Relaxed structures: Fr2PtH2

Superlattices of Fr2PtH2 and Cs2PtH2 were built with (001) interfaces. Each has n planes of Fr and then n of Cs, and n was varied. Indices refer to the conventional cell of the ordered crystal (I4/mmm). Each stands free: its atoms and lattice relaxed, so the two kinds of layer share one in-plane lattice. The two pure crystals are given unstrained, in the same structure.

Fr2PtH2 (I4/mmm), relaxed in HSE06 (VASP):
{"group": "I4/mmm", "cell": {"a": 4.546, "c": 13.76}, "sites": [["Fr", "4e", 0, 0, 0.3643], ["H", "4e", 0, 0, 0.1213], ["Pt", "2a", 0, 0, 0]]}

Fr2PtH2 (I4/mmm), relaxed in PBEsol (VASP):
{"group": "I4/mmm", "cell": {"a": 4.402, "c": 13.379}, "sites": [["Fr", "4e", 0, 0, 0.3626], ["H", "4e", 0, 0, 0.1245], ["Pt", "2a", 0, 0, 0]]}

Fr2PtH2 (I4/mmm), relaxed in vdW-DF2 (VASP):
{"group": "I4/mmm", "cell": {"a": 4.684, "c": 13.871}, "sites": [["Fr", "4e", 0, 0, 0.361], ["H", "4e", 0, 0, 0.1231], ["Pt", "2a", 0, 0, 0]]}

FrCsPtH2 (I4mm), 1 + 1 superlattice, relaxed in PBEsol (VASP):
{"group": "I4mm", "cell": {"a": 4.388, "c": 13.194}, "sites": [["Cs", "2a", 0, 0, 0.3627], ["Fr", "2a", 0, 0, 0.6365], ["H", "2a", 0, 0, 0.1265], ["H", "2a", 0, 0, 0.874], ["Pt", "2a", 0, 0, 0.0002]]}

FrCsPtH2 (I4mm), 1 + 1 superlattice, relaxed in r2SCAN (VASP):
{"group": "I4mm", "cell": {"a": 4.492, "c": 13.433}, "sites": [["Cs", "2a", 0, 0, 0.3634], ["Fr", "2a", 0, 0, 0.6369], ["H", "2a", 0, 0, 0.1239], ["H", "2a", 0, 0, 0.8759], ["Pt", "2a", 0, 0, 0.9998]]}

FrCsPtH2 (I4mm), 1 + 1 superlattice, relaxed in vdW-DF2 (VASP):
{"group": "I4mm", "cell": {"a": 4.651, "c": 13.65}, "sites": [["Cs", "2a", 0, 0, 0.362], ["Fr", "2a", 0, 0, 0.6393], ["H", "2a", 0, 0, 0.1247], ["H", "2a", 0, 0, 0.8745], ["Pt", "2a", 0, 0, 0.9994]]}

FrCsPtH2 (P4/mmm), 2 + 2 superlattice, relaxed in PBEsol (VASP):
{"group": "P4/mmm", "cell": {"a": 4.386, "c": 13.208}, "sites": [["Cs", "2g", 0, 0, 0.3655], ["Fr", "2h", 0.5, 0.5, 0.1391], ["H", "2g", 0, 0, 0.1261], ["H", "2h", 0.5, 0.5, 0.3739], ["Pt", "1a", 0, 0, 0], ["Pt", "1d", 0.5, 0.5, 0.5]]}

FrCsPtH2 (P4/mmm), 2 + 2 superlattice, relaxed in r2SCAN (VASP):
{"group": "P4/mmm", "cell": {"a": 4.493, "c": 13.423}, "sites": [["Cs", "2g", 0, 0, 0.3652], ["Fr", "2h", 0.5, 0.5, 0.1391], ["H", "2g", 0, 0, 0.1241], ["H", "2h", 0.5, 0.5, 0.3759], ["Pt", "1a", 0, 0, 0], ["Pt", "1d", 0.5, 0.5, 0.5]]}

FrCsPtH2 (P4/mmm), 2 + 2 superlattice, relaxed in vdW-DF2 (VASP):
{"group": "P4/mmm", "cell": {"a": 4.652, "c": 13.655}, "sites": [["Cs", "2g", 0, 0, 0.3638], ["Fr", "2h", 0.5, 0.5, 0.1409], ["H", "2g", 0, 0, 0.1251], ["H", "2h", 0.5, 0.5, 0.3751], ["Pt", "1a", 0, 0, 0], ["Pt", "1d", 0.5, 0.5, 0.5]]}

FrCsPtH2 (I4mm), 3 + 3 superlattice, relaxed in HSE06 (VASP):
{"group": "I4mm", "cell": {"a": 4.527, "c": 40.606}, "sites": [["Cs", "2a", 0, 0, 0.1227], ["Cs", "2a", 0, 0, 0.2117], ["Cs", "2a", 0, 0, 0.787], ["Fr", "2a", 0, 0, 0.4547], ["Fr", "2a", 0, 0, 0.5465], ["Fr", "2a", 0, 0, 0.8774], ["H", "2a", 0, 0, 0.042], ["H", "2a", 0, 0, 0.2905], ["H", "2a", 0, 0, 0.3728], ["H", "2a", 0, 0, 0.6263], ["H", "2a", 0, 0, 0.7086], ["H", "2a", 0, 0, 0.9597], ["Pt", "2a", 0, 0, 0.0008], ["Pt", "2a", 0, 0, 0.3317], ["Pt", "2a", 0, 0, 0.6675]]}

FrCsPtH2 (I4mm), 3 + 3 superlattice, relaxed in PBEsol (VASP):
{"group": "I4mm", "cell": {"a": 4.387, "c": 39.587}, "sites": [["Cs", "2a", 0, 0, 0.1222], ["Cs", "2a", 0, 0, 0.2117], ["Cs", "2a", 0, 0, 0.7871], ["Fr", "2a", 0, 0, 0.4537], ["Fr", "2a", 0, 0, 0.5467], ["Fr", "2a", 0, 0, 0.8783], ["H", "2a", 0, 0, 0.0427], ["H", "2a", 0, 0, 0.2899], ["H", "2a", 0, 0, 0.3741], ["H", "2a", 0, 0, 0.6253], ["H", "2a", 0, 0, 0.7095], ["H", "2a", 0, 0, 0.9586], ["Pt", "2a", 0, 0, 0.0006], ["Pt", "2a", 0, 0, 0.3321], ["Pt", "2a", 0, 0, 0.6674]]}

FrCsPtH2 (I4mm), 3 + 3 superlattice, relaxed in r2SCAN (VASP):
{"group": "I4mm", "cell": {"a": 4.493, "c": 40.251}, "sites": [["Cs", "2a", 0, 0, 0.1223], ["Cs", "2a", 0, 0, 0.212], ["Cs", "2a", 0, 0, 0.7866], ["Fr", "2a", 0, 0, 0.454], ["Fr", "2a", 0, 0, 0.547], ["Fr", "2a", 0, 0, 0.8779], ["H", "2a", 0, 0, 0.0423], ["H", "2a", 0, 0, 0.2901], ["H", "2a", 0, 0, 0.3729], ["H", "2a", 0, 0, 0.6262], ["H", "2a", 0, 0, 0.709], ["H", "2a", 0, 0, 0.9596], ["Pt", "2a", 0, 0, 0.0009], ["Pt", "2a", 0, 0, 0.3316], ["Pt", "2a", 0, 0, 0.6676]]}

FrCsPtH2 (I4mm), 3 + 3 superlattice, relaxed in vdW-DF2 (VASP):
{"group": "I4mm", "cell": {"a": 4.652, "c": 40.957}, "sites": [["Cs", "2a", 0, 0, 0.1221], ["Cs", "2a", 0, 0, 0.2127], ["Cs", "2a", 0, 0, 0.7858], ["Fr", "2a", 0, 0, 0.4538], ["Fr", "2a", 0, 0, 0.5479], ["Fr", "2a", 0, 0, 0.8781], ["H", "2a", 0, 0, 0.0429], ["H", "2a", 0, 0, 0.2892], ["H", "2a", 0, 0, 0.3725], ["H", "2a", 0, 0, 0.6261], ["H", "2a", 0, 0, 0.7095], ["H", "2a", 0, 0, 0.9596], ["Pt", "2a", 0, 0, 0.0012], ["Pt", "2a", 0, 0, 0.3309], ["Pt", "2a", 0, 0, 0.6677]]}

FrCsPtH2 (P4/nmm), 4 + 4 superlattice, relaxed in PBEsol (VASP):
{"group": "P4/nmm", "origin": 2, "cell": {"a": 4.385, "c": 26.404}, "sites": [["Cs", "2c", 0.25, 0.25, 0.0566], ["Cs", "2c", 0.25, 0.25, 0.1909], ["Fr", "2c", 0.25, 0.25, 0.5564], ["Fr", "2c", 0.25, 0.25, 0.6959], ["H", "2c", 0.25, 0.25, 0.3104], ["H", "2c", 0.25, 0.25, 0.4365], ["H", "2c", 0.25, 0.25, 0.8135], ["H", "2c", 0.25, 0.25, 0.9397], ["Pt", "2c", 0.25, 0.25, 0.3735], ["Pt", "2c", 0.25, 0.25, 0.8766]]}

FrCsPtH2 (P4/nmm), 4 + 4 superlattice, relaxed in r2SCAN (VASP):
{"group": "P4/nmm", "origin": 2, "cell": {"a": 4.493, "c": 26.84}, "sites": [["Cs", "2c", 0.25, 0.25, 0.0559], ["Cs", "2c", 0.25, 0.25, 0.1904], ["Fr", "2c", 0.25, 0.25, 0.5571], ["Fr", "2c", 0.25, 0.25, 0.6966], ["H", "2c", 0.25, 0.25, 0.3107], ["H", "2c", 0.25, 0.25, 0.4349], ["H", "2c", 0.25, 0.25, 0.8151], ["H", "2c", 0.25, 0.25, 0.9393], ["Pt", "2c", 0.25, 0.25, 0.3728], ["Pt", "2c", 0.25, 0.25, 0.8772]]}

FrCsPtH2 (P4/nmm), 4 + 4 superlattice, relaxed in vdW-DF2 (VASP):
{"group": "P4/nmm", "origin": 2, "cell": {"a": 4.651, "c": 27.314}, "sites": [["Cs", "2c", 0.25, 0.25, 0.0546], ["Cs", "2c", 0.25, 0.25, 0.1905], ["Fr", "2c", 0.25, 0.25, 0.5568], ["Fr", "2c", 0.25, 0.25, 0.6982], ["H", "2c", 0.25, 0.25, 0.3095], ["H", "2c", 0.25, 0.25, 0.4345], ["H", "2c", 0.25, 0.25, 0.8154], ["H", "2c", 0.25, 0.25, 0.9404], ["Pt", "2c", 0.25, 0.25, 0.372], ["Pt", "2c", 0.25, 0.25, 0.8778]]}

Cs2PtH2 (I4/mmm), relaxed in HSE06 (VASP):
{"group": "I4/mmm", "cell": {"a": 4.505, "c": 13.333}, "sites": [["Cs", "4e", 0, 0, 0.3647], ["H", "4e", 0, 0, 0.1253], ["Pt", "2a", 0, 0, 0]]}

Cs2PtH2 (I4/mmm), relaxed in PBEsol (VASP):
{"group": "I4/mmm", "cell": {"a": 4.374, "c": 13.027}, "sites": [["Cs", "4e", 0, 0, 0.3638], ["H", "4e", 0, 0, 0.1279], ["Pt", "2a", 0, 0, 0]]}

Cs2PtH2 (I4/mmm), relaxed in vdW-DF2 (VASP):
{"group": "I4/mmm", "cell": {"a": 4.621, "c": 13.42}, "sites": [["Cs", "4e", 0, 0, 0.3618], ["H", "4e", 0, 0, 0.1273], ["Pt", "2a", 0, 0, 0]]}
